Relaxed structures from a DFT study of these cases:
- Al on In's site with added H near the interface of amorphous HfO2 on amorphous In2O3
- Al on In's site near the interface of amorphous HfO2 on amorphous In2O3

They can include metastable forms and reference structures, such as a clean host or a free molecule. Learned potentials proposed many of the starting structures, and made any amorphous part.

A periodic cell (AlHHf40In51O158, charge +1), relaxed in HSE06:
251
Lattice="11 0 0 0 11 0 0 0 26.2338" pbc="T T T"
O 7.859 3.61 0.007
O 10.872 9.503 0.027
Hf 7.73 8.101 0.246
O 9.541 7.154 0.288
O 5.787 9.422 0.335
O 0.024 4.524 0.409
Hf 5.678 5.437 0.368
In 1.841 5.631 0.486
O 3.954 6.367 0.502
O 1.039 0.862 0.61
In 9.836 0.245 0.677
O 7.743 0.878 0.779
O 2.73 3.641 1.024
O 2.695 9.698 1.101
In 4.143 8.264 1.263
In 5.749 0.317 1.439
In 0.76 2.909 1.491
O 3.806 1.254 1.634
O 6.653 7.004 1.608
O 8.676 9.346 1.676
In 10.782 8.291 1.879
O 9.918 1.95 2.01
O 1.548 7.149 2.017
In 7.969 2.855 2.102
O 5.635 4.566 2.161
In 2.108 0.153 2.466
O 6.15 1.992 2.687
In 4.228 3.063 2.703
O 1.007 4.678 2.957
O 8.339 4.681 3.137
O 0.268 10.102 3.095
O 4.241 7.561 3.261
O 5.728 10.224 3.333
O 1.363 1.919 3.368
In 6.622 5.932 3.439
In 7.593 9.27 3.385
In 10.223 5.351 3.722
In 2.409 6.389 3.726
O 10.116 7.466 3.759
In 10.315 1.499 4.075
O 8.296 2.047 4.201
O 3.498 4.523 4.172
O 7.226 7.616 4.457
O 2.744 10.514 4.512
In 6.402 0.981 4.599
O 4.303 2.064 4.64
In 1.635 3.549 4.725
In 4.291 9.028 4.752
O 10.492 3.463 4.939
In 0.844 9.511 5.024
O 8.054 10.476 4.992
O 2.277 7.967 5.227
O 6.423 5.079 5.409
In 8.244 3.681 5.565
O 1.293 5.52 5.583
In 8.979 7.576 5.637
O 9.294 5.571 5.737
O 10.896 0.477 5.8
In 4.806 3.773 5.808
In 3.276 0.87 6.076
O 6.603 2.473 6.181
O 5.216 10.817 6.179
O 1.672 2.383 6.535
O 10.415 8.887 6.51
O 4.7 8.025 6.557
In 9.127 10.633 6.724
In 2.578 6.671 6.924
In 10.782 4.703 6.966
In 5.997 6.404 7.11
O 4.167 5.278 7.178
O 7.602 7.934 7.18
O 4.179 2.378 7.421
O 9.327 3.224 7.406
Al 0.696 1.148 7.467
O 1.985 10.85 7.557
In 5.997 1.39 7.807
In 5.799 9.398 7.803
O 1.528 4.926 8.129
O 7.519 10.855 8.101
O 10.387 0.201 8.349
O 9.975 6.283 8.518
O 1.626 7.59 8.505
In 2.876 3.474 8.559
O 7.18 5.272 8.596
In 0.389 9.223 8.613
O 4.749 10.972 8.947
H 9.871 5.495 9.11
In 8.129 7.268 9.111
O 5.906 7.764 9.097
O 1.43 1.981 9.225
In 8.617 3.399 9.338
O 6.579 2.419 9.538
In 2.717 0.264 9.588
O 9.544 8.901 9.649
In 0.957 5.983 9.805
O 10.435 4.297 9.922
In 8.658 10.813 10.018
O 3.978 4.192 10.135
In 5.969 4.514 10.115
O 1.439 9.88 10.38
O 9.278 1.776 10.627
In 5.628 0.839 10.78
O 6.658 10.017 10.837
In 0.302 2.781 11.035
In 5.576 8.018 11.143
O 7.883 7.34 11.185
O 3.476 7.388 11.236
O 3.658 1.105 11.252
O 7.77 4.253 11.26
O 0.409 7.137 11.417
O 1.645 4.753 11.496
O 5.691 5.915 11.674
In 9.661 8.251 11.812
In 1.932 8.572 11.916
In 3.639 5.396 11.978
O 8.991 10.256 12.076
In 8.25 2.611 12.436
O 6.701 1.222 12.46
O 1.076 1.724 12.712
In 7.611 5.875 12.703
O 10.198 3.656 12.806
In 3.117 2.153 12.956
In 0.186 5.484 12.955
O 4.407 3.703 13.104
O 5.765 8.674 13.148
In 7.079 10.271 13.139
O 0.162 9.002 13.291
O 9.459 6.749 13.378
O 3.092 9.082 13.541
In 10.163 10.773 13.701
O 9.247 1.592 14.004
O 7.17 3.46 14.173
O 1.486 4.074 14.248
O 3.953 6.094 14.154
Hf 0.138 2.652 14.527
O 3.665 0.994 14.575
O 6.684 5.995 14.553
O 8.768 9.345 14.644
O 0.772 6.489 14.723
Hf 4.491 8.106 14.724
Hf 5.375 4.313 14.805
In 2.231 10.449 14.799
O 6.881 0.331 15.12
O 0.502 0.562 15.102
Hf 10.439 7.972 15.157
Hf 2.407 5.521 15.517
Hf 7.928 2.198 15.612
O 9.673 3.599 15.64
O 1.164 8.884 15.717
O 6.193 8.421 15.78
O 3.567 3.87 15.911
O 3.842 9.764 16.064
Hf 4.914 0.625 16.195
O 9.189 6.496 16.244
O 5.884 2.595 16.257
O 3.312 7.22 16.316
Hf 7.126 6.817 16.439
Hf 8.04 10.044 16.491
O 9.14 0.786 16.559
O 0.913 2.454 16.559
O 5.689 5.34 16.693
O 9.976 9.264 16.883
Hf 9.379 4.708 17.271
Hf 0.089 0.824 17.407
O 1.731 5.07 17.367
Hf 2.242 8.558 17.374
O 8.021 3.213 17.466
O 6.238 10.717 17.474
O 3.639 1.166 17.619
Hf 2.559 3.145 17.641
O 7.768 8.355 17.757
O 1.464 10.436 17.893
Hf 6.229 3.976 18.003
O 0.647 7.492 18.108
O 7.631 5.599 18.236
O 4.387 3.44 18.555
O 10.598 4.448 18.771
Hf 9.907 8.61 18.828
O 8.475 10.36 18.813
O 1.484 1.705 18.937
O 10.067 1.564 19.042
Hf 6.558 9.674 19.131
O 3.158 9.074 19.174
Hf 2.908 0.17 19.378
Hf 1.191 5.833 19.352
O 5.817 7.849 19.38
O 2.123 3.909 19.635
O 3.113 6.308 19.56
O 9.014 7.202 19.909
O 4.957 10.72 19.925
Hf 0.226 2.938 20.141
O 6.122 4.452 20.079
Hf 7.124 6.389 20.217
O 10.482 9.905 20.258
Hf 8.945 0.578 20.442
Hf 4.085 3.66 20.529
Hf 4.005 7.696 20.493
O 7.208 1.787 20.628
O 0.456 7.429 20.616
O 3.66 1.696 20.791
O 7.19 10.232 21.065
O 0.266 4.902 21.174
O 1.912 10.756 21.216
O 8.412 5.123 21.291
O 9.594 2.451 21.36
Hf 5.628 0.765 21.548
O 5.453 6.655 21.479
Hf 0.829 9.093 21.725
Hf 9.887 6.521 21.843
Hf 7.43 3.486 21.858
O 1.095 2.466 21.996
O 3.19 4.697 21.986
O 7.786 7.563 22.029
O 2.76 8.095 22.023
O 5.365 2.842 22.152
O 9.324 0.101 22.396
O 10.002 8.501 22.643
Hf 2.479 1.072 22.821
O 4.259 10.934 22.755
Hf 8.04 9.54 22.905
Hf 1.315 4.438 23.003
O 0.7 6.466 23.147
O 6.43 4.793 23.191
Hf 10.227 1.768 23.305
Hf 6.405 6.822 23.365
O 8.203 2.768 23.54
O 6.783 0.315 23.55
Hf 4.421 4.389 23.636
O 6.136 8.849 23.636
O 3.004 2.811 23.832
O 1.135 9.039 23.823
O 0.83 0.599 23.85
O 9.306 6.236 23.928
O 4.495 6.444 23.907
O 10.762 3.637 23.997
Hf 2.588 7.315 23.982
O 2.484 5.211 24.512
Hf 5.02 10.307 24.558
Hf 10.466 7.86 24.692
O 8.575 8.975 24.804
O 3.154 0.445 24.887
O 3.493 8.913 24.948
O 9.368 1.123 25.058
Hf 7.443 1.76 25.137
In 9.443 4.703 25.34
O 6.867 6.573 25.373
O 5.012 3.858 25.515
Hf 1.74 10.143 25.529
O 5.507 1.091 25.636
O 1.261 7.325 25.589
In 3.573 2.233 25.904
